Relaxed structures: Fm-3m Al(100) on Cmcm VB(010)

9 cells of Al(100) on 8 of VB(010), with [01-1] along [101]; the film is strained by +1.6% and −0.9% in the plane and −0.2% along its normal. The learned potential PET-MAD placed the film on the substrate, for up to three pairs of terminations. DFT then relaxed up to 6 Å on each side of the interface, with the rest of the substrate held and the rest of the film rigid, and the same atoms of each slab alone.

The interface (Al54B48V48), relaxed in r2SCAN+rVV10:
150
Lattice="5.9104 6.0616 0 -5.9104 6.0616 0 0 0 35.84" pbc="T T F"
V -0.74 3.031 6.697
V 2.216 3.031 6.697
V -3.695 6.062 6.697
V -0.74 6.062 6.697
V 2.216 6.062 6.697
V 5.171 6.062 6.697
V -0.74 9.092 6.697
V 2.216 9.092 6.697
B 0.739 1.512 7.265
B -2.217 4.543 7.265
B 0.739 4.543 7.265
B 3.694 4.543 7.265
B -2.217 7.574 7.265
B 0.739 7.574 7.265
B 3.694 7.574 7.265
B 0.739 10.605 7.265
B -0.74 1.516 8.27
B -3.695 4.546 8.27
B -0.74 4.546 8.27
B 2.216 4.547 8.27
B -3.695 7.577 8.27
B -0.739 7.577 8.27
B 2.216 7.577 8.27
B -0.74 10.608 8.27
V -2.216 3.031 8.952
V 0.739 3.031 8.952
V -5.171 6.062 8.952
V -2.216 6.062 8.952
V 0.739 6.062 8.952
V 3.695 6.062 8.952
V -2.216 9.092 8.952
V 0.739 9.093 8.952
V -0.739 1.516 10.59
V -3.694 4.547 10.59
V -0.739 4.547 10.59
V 2.216 4.547 10.59
V -3.694 7.577 10.59
V -0.739 7.578 10.59
V 2.216 7.578 10.59
V -0.739 10.608 10.59
B -2.216 3.031 11.257
B 0.739 3.031 11.257
B -5.172 6.062 11.257
B -2.216 6.062 11.257
B 0.739 6.062 11.257
B 3.694 6.062 11.257
B -2.216 9.092 11.257
B 0.739 9.092 11.257
B -0.739 3.031 12.263
B 2.216 3.031 12.263
B -3.694 6.062 12.263
B -0.739 6.062 12.263
B 2.216 6.062 12.263
B 5.172 6.062 12.263
B -0.739 9.092 12.263
B 2.216 9.092 12.263
V 0.739 1.516 12.936
V -2.216 4.544 12.935
V 0.739 4.546 12.936
V 3.694 4.544 12.935
V -2.216 7.579 12.935
V 0.739 7.577 12.938
V 3.694 7.579 12.935
V 0.739 10.608 12.938
V -0.733 3.031 14.589
V 2.212 3.031 14.589
V -3.698 6.061 14.582
V -0.735 6.062 14.582
V 2.213 6.062 14.582
V 5.176 6.061 14.582
V -0.739 9.093 14.591
V 2.217 9.093 14.591
B 0.739 1.535 15.296
B -2.215 4.548 15.268
B 0.739 4.527 15.296
B 3.694 4.548 15.268
B -2.217 7.576 15.268
B 0.739 7.584 15.292
B 3.695 7.576 15.268
B 0.739 10.601 15.292
B -0.74 1.516 16.238
B -0.74 4.546 16.238
B 2.218 4.546 16.238
B -3.692 7.578 16.238
B -3.696 4.538 16.256
B -0.737 7.586 16.256
B 2.215 7.586 16.256
B -0.737 10.6 16.256
V -2.21 3.031 16.907
V -5.171 6.067 16.913
V -2.216 6.062 16.892
V 0.739 6.057 16.913
V 3.695 6.062 16.892
V -2.222 9.093 16.907
V 0.739 9.093 17.022
V 0.739 3.031 17.101
Al -3.55 4.701 18.599
Al -0.882 7.424 18.599
Al 2.361 7.424 18.599
Al -0.882 10.761 18.599
Al 0.74 1.03 19.22
Al -1.222 3.032 19.238
Al 2.702 3.032 19.238
Al 0.74 5.034 19.22
Al 0.74 9.094 19.668
Al -1.266 5.074 21.109
Al 2.749 5.074 21.108
Al -3.163 7.054 21.109
Al 4.645 7.055 21.11
Al 0.741 3.033 21.229
Al 0.741 6.994 21.184
Al -1.311 9.095 21.22
Al 2.792 9.095 21.22
Al 0.741 11.196 21.184
Al 0.742 1.019 23.119
Al -1.217 3.034 23.137
Al 2.699 3.034 23.137
Al 0.742 5.048 23.119
Al -3.202 5.051 23.101
Al 4.685 5.051 23.101
Al -1.226 7.078 23.101
Al 2.709 7.078 23.101
Al 0.741 9.095 23.106
Al 0.742 3.034 25.093
Al -1.229 5.054 25.093
Al 2.712 5.054 25.093
Al -3.199 7.075 25.093
Al 0.742 7.075 25.093
Al 4.682 7.075 25.093
Al -1.229 9.095 25.093
Al 2.712 9.095 25.093
Al 0.742 11.116 25.093
Al 0.742 1.012 27.101
Al -1.228 3.033 27.101
Al 2.712 3.033 27.101
Al -3.198 5.053 27.101
Al 0.742 5.053 27.101
Al 4.683 5.054 27.101
Al -1.228 7.074 27.101
Al 2.712 7.074 27.101
Al 0.742 9.095 27.101
Al 0.743 3.032 29.126
Al -1.227 5.053 29.126
Al 2.713 5.053 29.126
Al -3.197 7.073 29.126
Al 0.743 7.073 29.126
Al 4.683 7.073 29.126
Al -1.227 9.094 29.126
Al 2.713 9.094 29.126
Al 0.743 11.115 29.126

The strained slab of Fm-3m Al(100) alone (Al54), relaxed in r2SCAN+rVV10:
54
Lattice="5.9104 6.0616 0 -5.9104 6.0616 0 0 0 24" pbc="T T F"
Al 0.745 1.016 7.102
Al -1.226 3.037 7.102
Al 2.715 3.037 7.102
Al -3.196 5.058 7.102
Al 0.745 5.058 7.102
Al 4.685 5.058 7.102
Al -1.226 7.078 7.102
Al 2.715 7.078 7.102
Al 0.745 9.099 7.102
Al 0.745 3.037 9.06
Al -1.226 5.058 9.06
Al 2.715 5.058 9.06
Al -3.196 7.078 9.06
Al 0.744 7.078 9.06
Al 4.685 7.078 9.06
Al -1.226 9.099 9.06
Al 2.715 9.099 9.06
Al 0.744 11.119 9.06
Al 0.744 1.017 10.972
Al -1.226 3.037 10.972
Al 2.715 3.037 10.972
Al -3.196 5.058 10.972
Al 0.744 5.058 10.972
Al 4.685 5.058 10.972
Al -1.226 7.078 10.972
Al 2.715 7.078 10.972
Al 0.744 9.099 10.972
Al 0.744 3.037 13.007
Al -1.226 5.058 13.007
Al 2.714 5.058 13.007
Al -3.196 7.078 13.007
Al 0.744 7.078 13.007
Al 4.684 7.078 13.007
Al -1.226 9.099 13.007
Al 2.714 9.099 13.007
Al 0.744 11.119 13.007
Al 0.745 1.016 15.015
Al -1.226 3.036 15.015
Al 2.715 3.036 15.015
Al -3.196 5.057 15.015
Al 0.745 5.057 15.015
Al 4.685 5.057 15.015
Al -1.225 7.077 15.015
Al 2.715 7.078 15.015
Al 0.745 9.098 15.015
Al 0.745 3.036 17.041
Al -1.225 5.056 17.041
Al 2.716 5.056 17.041
Al -3.195 7.077 17.041
Al 0.745 7.077 17.041
Al 4.686 7.077 17.041
Al -1.225 9.097 17.041
Al 2.716 9.097 17.041
Al 0.745 11.118 17.041

The interface (Al54B48V48), relaxed in r2SCAN+rVV10:
150
Lattice="5.9104 6.0616 0 -5.9104 6.0616 0 0 0 35.84" pbc="T T F"
B -0.736 3.029 6.766
B 2.22 3.029 6.766
B -3.691 6.059 6.766
B -0.736 6.059 6.766
B 2.22 6.059 6.766
B 5.175 6.059 6.766
B -0.736 9.09 6.766
B 2.22 9.09 6.766
V 0.741 1.515 7.116
V -2.214 4.546 7.116
V 0.741 4.546 7.116
V 3.696 4.546 7.116
V -2.214 7.577 7.116
V 0.741 7.577 7.116
V 3.696 7.577 7.116
V 0.741 10.608 7.116
V -0.738 3.03 8.873
V 2.217 3.03 8.873
V -3.693 6.061 8.873
V -0.738 6.061 8.873
V 2.217 6.061 8.873
V 5.172 6.061 8.873
V -0.738 9.091 8.873
V 2.217 9.091 8.873
B 0.739 1.514 9.496
B -2.216 4.545 9.496
B 0.739 4.545 9.496
B 3.694 4.545 9.496
B -2.216 7.576 9.496
B 0.739 7.575 9.496
B 3.694 7.575 9.496
B 0.739 10.606 9.496
B -0.739 1.515 10.525
B -3.694 4.546 10.525
B -0.739 4.546 10.525
B 2.216 4.546 10.525
B -3.694 7.577 10.525
B -0.739 7.577 10.525
B 2.216 7.577 10.525
B -0.739 10.607 10.525
V -2.216 3.031 11.198
V 0.739 3.031 11.198
V -5.171 6.062 11.198
V -2.216 6.062 11.198
V 0.739 6.062 11.198
V 3.694 6.062 11.198
V -2.216 9.092 11.198
V 0.739 9.092 11.198
V -0.733 1.506 12.817
V 2.221 4.54 12.836
V -3.699 4.555 12.817
V -0.733 4.555 12.817
V -3.69 7.583 12.836
V -0.743 7.583 12.836
V 2.211 7.568 12.817
V -0.743 10.601 12.836
B -2.216 3.031 13.452
B 0.749 3.031 13.498
B 3.694 6.038 13.5
B -5.171 6.062 13.505
B -2.216 6.085 13.5
B 0.739 6.062 13.505
B -2.216 9.092 13.546
B 0.729 9.092 13.498
B -0.735 3.031 14.485
B -3.694 6.073 14.54
B -0.739 6.073 14.54
B 2.216 6.05 14.54
B 5.172 6.05 14.54
B 2.213 9.093 14.486
B 2.219 3.031 14.578
B -0.741 9.092 14.578
V -2.216 4.545 15.111
V 3.694 7.578 15.111
V 0.731 1.516 15.191
V 0.731 4.546 15.191
V 0.747 7.577 15.191
V 0.747 10.608 15.191
V 3.694 4.548 15.26
V -2.216 7.575 15.261
V -0.767 3.031 16.71
V 2.245 9.092 16.712
V -3.691 6.05 16.855
V -0.741 6.05 16.854
V 2.219 6.074 16.854
V 5.169 6.074 16.854
V 2.199 3.031 16.968
V -0.722 9.093 16.97
B -2.216 4.501 17.215
B 3.695 7.622 17.213
B 0.675 1.546 17.403
B 0.676 4.517 17.402
B 0.802 7.607 17.404
B 0.801 10.579 17.404
B 3.694 4.593 17.591
B -2.217 7.531 17.592
Al -0.027 3.034 19.113
Al 1.497 9.095 19.113
Al 1.832 4.971 19.172
Al -2.22 5.235 19.152
Al 3.69 6.896 19.152
Al -4.078 7.158 19.172
Al -0.361 7.158 19.172
Al -2.219 9.095 19.213
Al -0.36 11.032 19.172
Al -2.22 3.035 20.957
Al -0.227 1.011 21.079
Al -4.213 5.058 21.079
Al -0.227 5.058 21.079
Al 1.697 7.072 21.079
Al 1.746 3.034 21.171
Al 3.69 5.018 21.189
Al -2.22 7.112 21.189
Al -0.276 9.096 21.172
Al -0.262 3.034 23.017
Al -2.22 5.045 23.012
Al 3.69 7.085 23.012
Al 1.731 9.096 23.018
Al 1.705 5.054 23.057
Al -4.205 7.076 23.057
Al -0.236 7.076 23.057
Al -2.22 9.096 23.09
Al -0.236 11.116 23.057
Al -0.25 1.014 25.019
Al -2.22 3.034 25.019
Al 1.72 3.034 25.019
Al -4.191 5.055 25.019
Al -0.25 5.055 25.019
Al 3.69 5.055 25.019
Al -2.22 7.075 25.019
Al 1.72 7.076 25.019
Al -0.25 9.096 25.019
Al -0.249 3.034 27.027
Al -2.22 5.054 27.027
Al 1.721 5.054 27.027
Al -4.19 7.075 27.027
Al -0.249 7.075 27.027
Al 3.691 7.075 27.027
Al -2.22 9.095 27.027
Al 1.721 9.095 27.027
Al -0.249 11.116 27.027
Al -0.249 1.013 29.052
Al -2.219 3.033 29.052
Al 1.721 3.033 29.052
Al -4.189 5.054 29.052
Al -0.249 5.054 29.052
Al 3.691 5.054 29.052
Al -2.219 7.074 29.052
Al 1.721 7.074 29.052
Al -0.249 9.095 29.052
